Relaxed structures: P6/mmm YSi2(11-20) on P63mc PbI2(0001) [4H polytype]

2 cells of YSi2(11-20) on 3 of PbI2(0001), with [1-101] along [1-100]; the film is strained by −0.4% and −2.7% in the plane and +2.3% along its normal. The learned potential PET-MAD placed the film on the substrate, for up to three pairs of terminations. DFT then relaxed up to 6 Å on each side of the interface, with the rest of the substrate held and the rest of the film rigid, and the same atoms of each slab alone.

The interface (24 I, 12 Pb, 24 Si and 12 Y atoms), relaxed in r2SCAN+rVV10:
72
Lattice="0 7.915 0 -6.8545 -3.9575 0 0 0 51.84" pbc="T T F"
I -4.572 2.634 6.774
I -0.002 2.634 6.774
I -2.287 6.591 6.774
Pb -2.286 1.314 8.659
Pb -4.57 5.272 8.659
Pb -0.001 5.272 8.659
I -4.574 -0.005 10.537
I -2.289 3.953 10.537
I -0.004 7.91 10.537
I -4.57 -2.638 13.865
I -2.285 1.319 13.865
I 0 5.277 13.865
Pb -2.285 -1.319 15.747
Pb -4.57 2.638 15.747
Pb 0 2.638 15.747
I -4.57 0 17.628
I 0 0 17.628
I -2.285 3.958 17.628
I -2.285 -1.319 20.926
I -4.57 2.638 20.926
I 0 2.638 20.926
Pb -4.57 -2.638 22.808
Pb -2.285 1.319 22.808
Pb 0 5.277 22.808
I -4.57 0 24.689
I 0 0 24.689
I -2.285 3.958 24.689
I -2.281 1.19 27.935
I -4.477 5.313 27.917
I -0.099 5.331 27.935
Pb -4.592 2.644 29.729
Pb -0.001 2.599 29.72
Pb -2.25 6.602 29.91
I -6.775 3.986 31.626
I -4.702 0.101 31.693
I -2.24 3.767 31.695
Si -2.307 -0.042 34.749
Si -1.046 5.883 34.748
Si -5.807 -2.056 34.755
Si -4.548 3.865 34.757
Y -5.122 0.897 34.964
Y -1.735 2.926 34.963
Si -6.272 -1.077 36.841
Si -2.836 0.903 36.842
Si -4.015 2.916 36.843
Si -0.582 4.9 36.837
Y -3.426 5.868 36.849
Y -6.853 3.889 36.887
Si -5.693 -2.04 38.882
Si -2.272 -0.07 38.88
Y -5.139 0.923 38.913
Y -1.711 2.895 38.912
Si -4.578 3.888 38.882
Si -1.157 5.857 38.881
Si -6.276 -1.065 40.914
Si -2.848 0.914 40.914
Si -4 2.905 40.913
Y -6.853 3.888 40.89
Si -0.573 4.884 40.913
Y -3.425 5.866 40.89
Si -5.732 -2.014 42.967
Si -2.305 -0.036 42.967
Y -5.141 0.92 42.975
Y -1.714 2.899 42.975
Si -4.549 3.855 42.966
Si -1.121 5.834 42.966
Y -3.429 5.87 44.802
Y -0.002 7.848 44.802
Si -6.259 -1.099 45.074
Si -2.832 0.88 45.074
Si -4.023 2.948 45.075
Si -0.596 4.927 45.075

The strained slab of P6/mmm YSi2(11-20) alone (24 Si and 12 Y atoms), relaxed in r2SCAN+rVV10:
36
Lattice="0 7.915 0 -6.8545 -3.9575 0 0 0 24" pbc="T T F"
Si -5.768 -2.042 6.845
Si -2.34 -0.063 6.845
Si -4.503 3.873 6.845
Si -1.076 5.852 6.845
Y -5.135 0.915 7.132
Y -1.708 2.894 7.132
Si -6.262 -1.087 8.952
Si -2.835 0.892 8.952
Si -4.007 2.917 8.951
Y -6.849 3.883 8.977
Si -0.58 4.896 8.951
Y -3.421 5.862 8.977
Si -5.692 -2.052 10.99
Si -2.265 -0.074 10.99
Y -5.134 0.913 11.022
Y -1.707 2.892 11.022
Si -4.577 3.878 10.99
Si -1.15 5.857 10.991
Si -6.271 -1.072 13.022
Si -2.844 0.906 13.022
Si -3.995 2.897 13.022
Y -6.848 3.88 12.999
Si -0.568 4.876 13.022
Y -3.421 5.859 12.999
Si -5.727 -2.022 15.075
Si -2.3 -0.043 15.075
Y -5.136 0.913 15.084
Y -1.709 2.892 15.084
Si -4.544 3.848 15.075
Si -1.117 5.827 15.075
Y -6.852 3.884 16.911
Y -3.425 5.862 16.911
Si -6.254 -1.107 17.183
Si -2.827 0.872 17.183
Si -4.018 2.941 17.183
Si -0.591 4.919 17.183
